Relaxed structures: R-3c NdAlO3(10-14) on P3221 SiO2(10-10)

2 cells of NdAlO3(10-14) on 3 of SiO2(10-10), with [1-210] along [0001]; the film is strained by +1.2% and −2.4% in the plane and +0.6% along its normal. The learned potential PET-MAD placed the film on the substrate, for up to three pairs of terminations. DFT then relaxed up to 6 Å on each side of the interface, with the rest of the substrate held and the rest of the film rigid, and the same atoms of each slab alone.

The interface (28 Al, 28 Nd, 174 O and 45 Si atoms), relaxed in r2SCAN+rVV10:
275
Lattice="0 5.3827 0 -14.622 0 0 0 0 53.76" pbc="T T F"
O -10.149 4.505 6.772
O -5.275 4.505 6.772
O -0.401 4.505 6.772
Si -9.779 3.753 8.023
Si -4.905 3.753 8.023
Si -0.031 3.753 8.023
O -10.487 2.419 8.565
O -5.613 2.419 8.565
O -0.739 2.419 8.565
O -13.547 4.196 9.119
O -8.673 4.196 9.119
O -3.799 4.196 9.119
O -12.494 1.178 9.709
O -7.62 1.178 9.709
O -2.746 1.178 9.709
Si -11.027 1.794 9.955
Si -6.153 1.794 9.955
Si -1.279 1.794 9.955
Si -13.462 5.38 10.231
Si -8.588 5.38 10.231
Si -3.714 5.38 10.231
O -10.067 0.599 10.461
O -5.193 0.599 10.461
O -0.319 0.599 10.461
O -11.06 2.972 11.057
O -6.186 2.972 11.057
O -1.312 2.972 11.057
O -12.926 4.76 11.614
O -8.052 4.76 11.614
O -3.178 4.76 11.614
Si -12.003 3.579 12.217
Si -7.129 3.579 12.217
Si -2.255 3.579 12.217
O -12.946 2.396 12.782
O -8.072 2.396 12.782
O -3.198 2.396 12.782
O -11.078 4.193 13.382
O -6.204 4.193 13.382
O -1.33 4.193 13.382
O -10.093 1.19 13.95
O -5.219 1.19 13.95
O -0.345 1.19 13.95
Si -13.49 1.794 14.176
Si -8.616 1.794 14.176
Si -3.742 1.794 14.176
Si -11.053 0 14.476
Si -6.179 0 14.476
Si -1.305 0 14.476
O -12.53 0.604 14.702
O -7.656 0.604 14.702
O -2.782 0.604 14.702
O -13.515 2.984 15.271
O -8.641 2.984 15.271
O -3.767 2.984 15.271
O -10.51 4.779 15.869
O -5.636 4.779 15.869
O -0.762 4.779 15.869
Si -14.449 3.588 16.437
Si -9.575 3.588 16.437
Si -4.701 3.588 16.437
O -10.51 2.398 17.005
O -5.636 2.398 17.005
O -0.762 2.398 17.005
O -13.515 4.193 17.603
O -8.641 4.193 17.603
O -3.767 4.193 17.603
O -12.53 1.19 18.172
O -7.656 1.19 18.172
O -2.782 1.19 18.172
Si -11.053 1.794 18.397
Si -6.179 1.794 18.397
Si -1.305 1.794 18.397
Si -13.49 0 18.697
Si -8.616 0 18.697
Si -3.742 0 18.697
O -10.093 0.604 18.923
O -5.219 0.604 18.923
O -0.345 0.604 18.923
O -11.078 2.984 19.492
O -6.204 2.984 19.492
O -1.33 2.984 19.492
O -12.947 4.779 20.09
O -8.073 4.779 20.09
O -3.199 4.779 20.09
Si -12.012 3.588 20.658
Si -7.138 3.588 20.658
Si -2.264 3.588 20.658
O -12.947 2.398 21.226
O -8.073 2.398 21.226
O -3.199 2.398 21.226
O -11.078 4.193 21.824
O -6.204 4.193 21.824
O -1.33 4.193 21.824
O -10.093 1.19 22.392
O -5.219 1.19 22.392
O -0.345 1.19 22.392
Si -13.49 1.794 22.618
Si -8.616 1.794 22.618
Si -3.742 1.794 22.618
Si -1.318 0.02 22.876
Si -11.018 5.369 22.945
Si -6.157 5.379 22.92
O -12.506 0.609 23.138
O -7.637 0.603 23.144
O -2.804 0.57 23.089
O -8.734 2.947 23.704
O -13.584 2.904 23.843
O -3.765 2.867 23.816
O -5.465 4.789 24.244
O -0.7 4.881 24.234
O -10.43 4.78 24.338
Si -14.323 3.861 24.929
Si -9.542 3.555 24.958
Si -4.568 3.67 24.961
O -10.577 2.583 25.743
O -13.294 4.75 25.821
O -5.542 2.817 25.904
O -0.684 3.15 25.983
O -8.313 3.806 25.984
O -3.45 4.218 25.981
O -6.792 0.656 26.119
O -2.114 0.978 26.141
O -9.199 0.619 26.709
Si -7.871 5.077 26.859
Si -3.121 0.035 26.983
Si -5.864 1.655 26.953
Si -1.234 2.043 26.975
Si -10.379 1.636 27.065
Si -13.29 0.185 27.204
O -11.894 1.003 27.32
O -4.48 0.861 27.363
O -14.479 1.301 27.5
O -2.098 2.363 28.284
O -7.135 4.737 28.261
O -6.424 2.053 28.429
O -9.981 2.324 28.442
O -2.535 5.032 28.446
O -13.512 4.716 28.532
O -9.99 5.089 28.986
O -4.534 3.637 29.532
Al -6.426 3.538 29.634
Al -2.662 3.534 29.641
Al -10.015 3.522 29.821
Nd -11.698 0.773 29.943
Nd -4.561 0.815 29.855
Nd -0.888 0.76 29.942
Nd -8.248 0.882 29.861
O -11.862 3.335 29.948
Al -13.61 3.618 29.984
O -0.802 3.621 30.019
O -8.185 3.299 30.122
O -2.813 2.059 30.907
O -6.312 4.987 30.908
O -10.1 1.965 31.114
O -2.735 4.793 31.148
O -13.685 2.174 31.162
O -6.11 2.244 31.19
O -13.564 4.959 31.159
O -10.07 4.629 31.465
O -8.144 0.904 32.379
O -0.896 0.89 32.362
Nd -4.544 3.53 32.427
Al -13.669 0.8 32.524
Al -9.986 0.78 32.55
Al -6.336 0.802 32.458
Al -2.709 0.81 32.474
Nd -11.816 3.429 32.495
Nd -8.189 3.451 32.468
Nd -0.894 3.498 32.489
O -4.511 0.662 32.568
O -11.842 0.78 32.667
O -2.717 2.292 33.644
O -9.979 2.289 33.716
O -6.471 4.701 33.657
O -13.848 4.756 33.743
O -6.306 2.024 33.922
O -13.699 2.072 33.904
O -2.524 4.966 33.907
O -9.843 5.014 34.005
Nd -11.823 0.802 35.144
Nd -4.512 0.802 35.144
O -11.805 3.642 35.05
O -4.494 3.642 35.05
Nd -8.166 0.824 35.156
Nd -0.855 0.824 35.156
O -8.188 3.37 35.247
O -0.877 3.37 35.247
Al -13.652 3.506 35.15
Al -9.997 3.506 35.15
Al -6.341 3.506 35.15
Al -2.686 3.506 35.15
O -10.151 2.049 36.372
O -2.84 2.049 36.372
O -13.651 4.929 36.371
O -6.34 4.929 36.371
O -13.472 2.273 36.584
O -6.161 2.273 36.584
O -9.973 4.774 36.582
O -2.662 4.774 36.582
O -8.122 0.95 37.705
O -0.811 0.95 37.705
Al -13.625 0.815 37.805
Al -9.969 0.814 37.805
Al -6.314 0.815 37.805
Al -2.658 0.814 37.805
Nd -11.794 3.516 37.811
Nd -8.14 3.494 37.799
Nd -4.483 3.516 37.811
Nd -0.829 3.494 37.799
O -11.816 0.679 37.902
O -4.505 0.679 37.902
O -9.968 2.237 39.026
O -2.657 2.237 39.026
O -13.779 4.74 39.027
O -6.468 4.74 39.027
O -13.601 2.083 39.237
O -6.29 2.083 39.237
O -9.789 4.965 39.239
O -2.478 4.965 39.239
O -11.75 3.642 40.36
O -4.439 3.642 40.36
Nd -11.768 0.802 40.454
Nd -8.11 0.824 40.466
Nd -4.457 0.802 40.454
Nd -0.799 0.824 40.466
Al -13.597 3.506 40.46
Al -9.941 3.506 40.46
Al -6.286 3.506 40.46
Al -2.63 3.506 40.46
O -8.133 3.37 40.557
O -0.822 3.37 40.557
O -10.068 2.053 41.688
O -2.757 2.053 41.688
O -13.606 4.963 41.679
O -6.295 4.963 41.679
O -13.481 2.268 41.922
O -6.17 2.268 41.922
O -9.931 4.753 41.929
O -2.62 4.753 41.929
O -8.109 0.893 43.095
O -0.798 0.893 43.095
Nd -8.107 3.497 43.131
Nd -0.796 3.497 43.131
O -11.767 0.744 43.234
O -4.456 0.744 43.234
Al -13.591 0.824 43.165
Al -9.942 0.815 43.164
Al -6.28 0.824 43.165
Al -2.631 0.815 43.164
Nd -11.758 3.52 43.164
Nd -4.447 3.52 43.164
O -9.936 2.29 44.296
O -2.625 2.29 44.296
O -13.669 4.733 44.294
O -6.358 4.733 44.294
O -13.593 2.094 44.722
O -6.282 2.094 44.722
O -9.873 4.927 44.727
O -2.562 4.927 44.727
Al -9.925 3.285 45.812
Al -2.614 3.285 45.812
Al -13.603 3.738 45.807
Al -6.292 3.738 45.807
Nd -11.755 0.81 45.896
Nd -8.1 0.826 45.934
Nd -4.444 0.81 45.896
Nd -0.789 0.826 45.934
O -11.759 3.541 45.923
O -4.449 3.541 45.923
O -8.102 3.478 46.016
O -0.791 3.478 46.016
O -9.959 1.803 46.903
O -2.648 1.803 46.903
O -13.584 5.221 46.9
O -6.273 5.221 46.9

The strained slab of R-3c NdAlO3(10-14) alone (28 Al, 28 Nd and 84 O atoms), relaxed in r2SCAN+rVV10:
140
Lattice="0 5.3827 0 -14.622 0 0 0 0 32" pbc="T T F"
O -13.69 1.776 7.004
O -6.38 1.776 7.004
O -9.997 5.225 7.002
O -2.686 5.226 7.002
O -11.874 3.575 7.878
O -4.563 3.575 7.877
Nd -11.879 0.784 7.969
Nd -8.221 0.832 8.009
Nd -4.567 0.785 7.969
Nd -0.91 0.832 8.009
O -8.216 3.432 8.002
O -0.905 3.431 8.002
Al -10.048 3.732 8.047
Al -2.737 3.733 8.047
Al -13.673 3.268 8.052
Al -6.362 3.268 8.052
O -10.142 2.038 9.089
O -2.831 2.039 9.09
O -13.711 4.965 9.094
O -6.399 4.965 9.094
O -13.576 2.332 9.602
O -6.264 2.332 9.602
O -10.016 4.67 9.6
O -2.705 4.671 9.6
O -8.202 0.944 10.567
O -0.891 0.944 10.568
O -11.859 0.683 10.75
Al -13.689 0.808 10.674
Al -10.026 0.816 10.672
Al -6.378 0.808 10.674
Al -2.716 0.816 10.672
Nd -11.856 3.529 10.704
Nd -8.209 3.479 10.662
Nd -4.545 3.529 10.705
Nd -0.898 3.48 10.662
O -4.548 0.683 10.751
O -10.051 2.312 11.844
O -2.74 2.312 11.844
O -13.828 4.698 11.852
O -6.517 4.698 11.852
O -13.657 1.989 12.183
O -6.347 1.989 12.182
O -9.87 5.022 12.169
O -2.558 5.022 12.169
O -11.828 3.646 13.244
O -4.517 3.646 13.244
Nd -11.846 0.806 13.338
Nd -4.535 0.806 13.338
Al -13.675 3.51 13.344
Al -10.019 3.51 13.344
Al -6.364 3.51 13.344
Al -2.708 3.51 13.344
Nd -8.188 0.828 13.35
Nd -0.877 0.828 13.35
O -8.21 3.375 13.441
O -0.9 3.375 13.441
O -10.174 2.053 14.566
O -2.863 2.053 14.566
O -13.673 4.933 14.565
O -6.362 4.933 14.565
O -13.495 2.277 14.778
O -6.184 2.277 14.778
O -9.995 4.779 14.776
O -2.684 4.779 14.776
O -8.145 0.955 15.899
O -0.834 0.955 15.899
Al -13.647 0.819 15.999
Al -9.991 0.818 15.999
Al -6.336 0.819 15.999
Al -2.68 0.818 15.999
Nd -11.816 3.52 16.005
Nd -8.162 3.498 15.993
Nd -4.505 3.52 16.005
Nd -0.852 3.498 15.993
O -11.838 0.683 16.096
O -4.527 0.683 16.096
O -9.99 2.242 17.22
O -2.679 2.242 17.22
O -13.802 4.744 17.221
O -6.491 4.744 17.221
O -13.623 2.087 17.431
O -6.312 2.087 17.431
O -9.812 4.969 17.433
O -2.501 4.969 17.433
Nd -11.79 0.806 18.648
Nd -4.479 0.806 18.648
O -11.772 3.646 18.554
O -4.461 3.646 18.554
Nd -8.133 0.828 18.66
Nd -0.822 0.828 18.66
Al -13.619 3.51 18.654
Al -9.964 3.51 18.654
Al -6.308 3.51 18.654
Al -2.653 3.51 18.654
O -8.155 3.375 18.751
O -0.844 3.375 18.751
O -10.09 2.057 19.883
O -2.779 2.057 19.883
O -13.629 4.967 19.873
O -6.318 4.967 19.873
O -13.503 2.272 20.116
O -6.192 2.272 20.116
O -9.953 4.757 20.123
O -2.642 4.757 20.123
O -8.132 0.898 21.289
O -0.821 0.898 21.289
Nd -8.13 3.502 21.325
Nd -0.819 3.502 21.325
O -11.79 0.749 21.428
O -4.479 0.749 21.428
Al -13.613 0.829 21.359
Al -9.964 0.819 21.358
Al -6.302 0.829 21.359
Al -2.653 0.819 21.358
Nd -11.78 3.524 21.358
Nd -4.469 3.524 21.358
O -9.958 2.295 22.491
O -2.647 2.295 22.491
O -13.691 4.737 22.488
O -6.38 4.737 22.488
O -13.615 2.099 22.916
O -6.304 2.099 22.916
O -9.895 4.931 22.921
O -2.584 4.931 22.921
Al -9.947 3.289 24.006
Al -2.636 3.289 24.006
Al -13.626 3.743 24.001
Al -6.315 3.743 24.001
Nd -11.777 0.814 24.09
Nd -8.122 0.831 24.128
Nd -4.466 0.814 24.09
Nd -0.811 0.831 24.128
O -11.782 3.545 24.117
O -4.471 3.545 24.117
O -8.125 3.482 24.21
O -0.814 3.482 24.21
O -9.981 1.807 25.097
O -2.67 1.807 25.097
O -13.607 5.226 25.094
O -6.296 5.226 25.094

The interface (28 Al, 28 Nd, 174 O and 45 Si atoms), relaxed in r2SCAN+rVV10:
275
Lattice="0 5.3827 0 -14.622 0 0 0 0 53.76" pbc="T T F"
O -13.638 3.945 7.118
O -8.764 3.945 7.118
O -3.89 3.945 7.118
O -11.87 0.761 7.357
O -6.996 0.761 7.357
O -2.122 0.761 7.357
Si -13.154 5.165 7.907
Si -8.28 5.165 7.907
Si -3.406 5.165 7.907
Si -10.784 1.584 8.125
Si -5.91 1.584 8.125
Si -1.036 1.584 8.125
O -14.216 1.032 8.214
O -9.342 1.032 8.214
O -4.468 1.032 8.214
O -11.064 2.802 9.069
O -6.19 2.802 9.069
O -1.316 2.802 9.069
O -12.652 4.863 9.472
O -7.778 4.863 9.472
O -2.904 4.863 9.472
Si -11.986 3.586 10.167
Si -7.112 3.586 10.167
Si -2.238 3.586 10.167
O -12.996 2.469 10.742
O -8.122 2.469 10.742
O -3.248 2.469 10.742
O -11.05 4.16 11.353
O -6.176 4.16 11.353
O -1.302 4.16 11.353
O -10.09 1.18 11.876
O -5.216 1.18 11.876
O -0.342 1.18 11.876
Si -13.493 1.802 12.121
Si -8.619 1.802 12.121
Si -3.745 1.802 12.121
Si -11.053 0 12.422
Si -6.179 0 12.422
Si -1.305 0 12.422
O -12.53 0.604 12.648
O -7.656 0.604 12.648
O -2.782 0.604 12.648
O -13.515 2.984 13.216
O -8.641 2.984 13.216
O -3.767 2.984 13.216
O -10.51 4.779 13.814
O -5.636 4.779 13.814
O -0.762 4.779 13.814
Si -14.449 3.588 14.383
Si -9.575 3.588 14.383
Si -4.701 3.588 14.383
O -10.51 2.398 14.951
O -5.636 2.398 14.951
O -0.762 2.398 14.951
O -13.515 4.193 15.549
O -8.641 4.193 15.549
O -3.767 4.193 15.549
O -12.53 1.19 16.117
O -7.656 1.19 16.117
O -2.782 1.19 16.117
Si -11.053 1.794 16.343
Si -6.179 1.794 16.343
Si -1.305 1.794 16.343
Si -13.49 0 16.643
Si -8.616 0 16.643
Si -3.742 0 16.643
O -10.093 0.604 16.869
O -5.219 0.604 16.869
O -0.345 0.604 16.869
O -11.078 2.984 17.437
O -6.204 2.984 17.437
O -1.33 2.984 17.437
O -12.947 4.779 18.035
O -8.073 4.779 18.035
O -3.199 4.779 18.035
Si -12.012 3.588 18.604
Si -7.138 3.588 18.604
Si -2.264 3.588 18.604
O -12.947 2.398 19.172
O -8.073 2.398 19.172
O -3.199 2.398 19.172
O -11.078 4.193 19.77
O -6.204 4.193 19.77
O -1.33 4.193 19.77
O -10.093 1.19 20.338
O -5.219 1.19 20.338
O -0.345 1.19 20.338
Si -13.49 1.794 20.564
Si -8.616 1.794 20.564
Si -3.742 1.794 20.564
Si -11.053 0 20.864
Si -6.179 0 20.864
Si -1.305 0 20.864
O -12.53 0.604 21.09
O -7.656 0.604 21.09
O -2.782 0.604 21.09
O -13.515 2.984 21.658
O -8.641 2.984 21.658
O -3.767 2.984 21.658
O -0.677 4.852 22.249
O -5.661 4.744 22.253
O -10.511 4.784 22.256
Si -4.69 3.585 22.835
Si -14.356 3.683 22.848
Si -9.486 3.682 22.833
O -5.566 2.365 23.464
O -10.302 2.549 23.625
O -0.703 2.676 23.606
O -8.461 4.429 23.826
O -13.331 4.229 23.964
O -3.762 4.255 23.962
O -2.649 1.31 24.213
O -12.307 1.118 24.438
Si -3.466 0.12 24.935
Si -10.939 1.805 24.895
Si -5.926 1.833 24.95
Si -1.256 1.847 24.86
Si -13.329 0.037 25.05
O -7.375 1.118 24.983
Si -8.487 5.346 25.145
O -0.145 0.717 25.209
O -9.904 0.676 25.427
O -4.859 0.746 25.489
O -5.976 3.164 25.89
O -2.413 5.064 26.042
O -11.3 2.83 26.066
O -1.505 2.656 26.245
O -8.276 4.367 26.436
O -12.834 4.874 26.503
Si -7.019 3.507 27.077
Si -1.911 3.977 27.12
Si -12.075 3.609 27.225
O -7.287 2.155 27.93
O -0.572 4.445 27.973
O -3.158 4.024 28.142
O -13.103 2.773 28.214
O -11.035 4.307 28.253
O -6.607 4.534 28.271
O -10.512 1.721 28.524
O -3.299 1.371 28.579
Nd -8.706 0.476 28.973
Al -14.438 3.24 29.363
Nd -5.049 0.388 29.507
Nd -12.258 0.637 29.5
Al -3.334 2.92 29.532
Nd -1.612 0.431 29.612
Al -6.931 3.093 29.648
Al -10.38 3.186 29.558
O -8.695 3.564 29.642
O -5.154 2.838 29.739
O -1.479 2.908 29.775
O -14.059 1.755 30.54
O -7.238 1.496 30.569
O -13.977 4.435 30.654
O -10.838 4.582 30.74
O -3.365 4.589 30.744
O -10.639 2.02 31.006
O -6.809 4.239 31.098
O -3.224 1.931 31.163
O -1.388 0.279 32.103
Al -6.978 0.406 32.138
Al -14.185 0.472 32.1
O -5.148 0.606 32.143
Al -10.607 0.442 32.182
Al -3.319 0.428 32.2
O -12.412 0.63 32.198
Nd -12.437 3.148 32.239
Nd -5.098 3.089 32.203
Nd -1.495 3.136 32.2
Nd -8.769 3.175 32.214
O -8.809 0.244 32.286
O -14.33 1.906 33.346
O -7.012 1.937 33.331
O -3.383 4.346 33.392
O -10.766 4.355 33.419
O -14.096 4.577 33.549
O -3.19 1.609 33.688
O -10.546 1.661 33.653
O -6.798 4.642 33.678
O -8.739 3.267 34.741
O -1.428 3.267 34.741
Nd -12.41 0.45 34.847
Nd -8.757 0.428 34.835
Nd -5.099 0.45 34.847
Nd -1.446 0.428 34.835
Al -14.241 3.132 34.841
Al -10.586 3.131 34.841
Al -6.93 3.132 34.841
Al -3.275 3.131 34.841
O -12.433 2.996 34.938
O -5.122 2.996 34.938
O -14.396 1.674 36.063
O -7.085 1.674 36.063
O -10.584 4.554 36.062
O -3.273 4.554 36.062
O -10.406 1.899 36.275
O -3.095 1.899 36.275
O -14.218 4.4 36.273
O -6.907 4.4 36.273
O -12.367 0.576 37.396
O -5.056 0.576 37.396
Al -14.214 0.44 37.496
Al -10.558 0.44 37.496
Al -6.902 0.44 37.496
Al -3.247 0.44 37.496
Nd -12.385 3.119 37.49
Nd -8.727 3.141 37.502
Nd -5.074 3.119 37.49
Nd -1.416 3.141 37.502
O -8.749 0.305 37.593
O -1.438 0.305 37.593
O -14.212 1.863 38.717
O -6.901 1.863 38.717
O -10.713 4.366 38.718
O -3.402 4.366 38.718
O -10.534 1.709 38.928
O -3.223 1.709 38.928
O -14.034 4.59 38.93
O -6.723 4.59 38.93
Nd -8.701 0.428 40.145
Nd -1.39 0.428 40.145
O -8.683 3.267 40.051
O -1.372 3.267 40.051
Nd -12.355 0.45 40.157
Nd -5.044 0.45 40.157
O -12.377 2.996 40.248
O -5.066 2.996 40.248
Al -14.186 3.132 40.151
Al -10.53 3.131 40.151
Al -6.875 3.132 40.151
Al -3.219 3.131 40.151
O -14.312 1.679 41.379
O -7.001 1.679 41.379
O -10.54 4.589 41.37
O -3.229 4.589 41.37
O -10.414 1.894 41.613
O -3.103 1.894 41.613
O -14.175 4.378 41.62
O -6.864 4.378 41.62
O -12.354 0.519 42.785
O -5.043 0.519 42.785
Nd -12.352 3.123 42.821
Nd -5.041 3.123 42.821
Al -14.186 0.441 42.855
Al -10.524 0.45 42.856
O -8.701 0.37 42.924
Al -6.875 0.441 42.855
Al -3.213 0.45 42.856
O -1.39 0.37 42.924
Nd -8.691 3.146 42.855
Nd -1.38 3.146 42.855
O -14.18 1.916 43.987
O -6.869 1.916 43.987
O -10.602 4.359 43.985
O -3.291 4.359 43.985
O -10.526 1.72 44.413
O -3.215 1.72 44.413
O -14.117 4.553 44.417
O -6.806 4.553 44.417
Al -14.17 2.91 45.502
Al -6.859 2.91 45.502
Al -10.537 3.364 45.498
Al -3.226 3.364 45.498
Nd -8.688 0.436 45.587
Nd -1.377 0.436 45.587
Nd -12.345 0.452 45.625
Nd -5.034 0.452 45.625
O -8.693 3.166 45.613
O -1.382 3.166 45.613
O -12.347 3.103 45.706
O -5.036 3.103 45.706
O -14.204 1.428 46.593
O -6.893 1.428 46.593
O -10.518 4.847 46.591
O -3.207 4.847 46.591
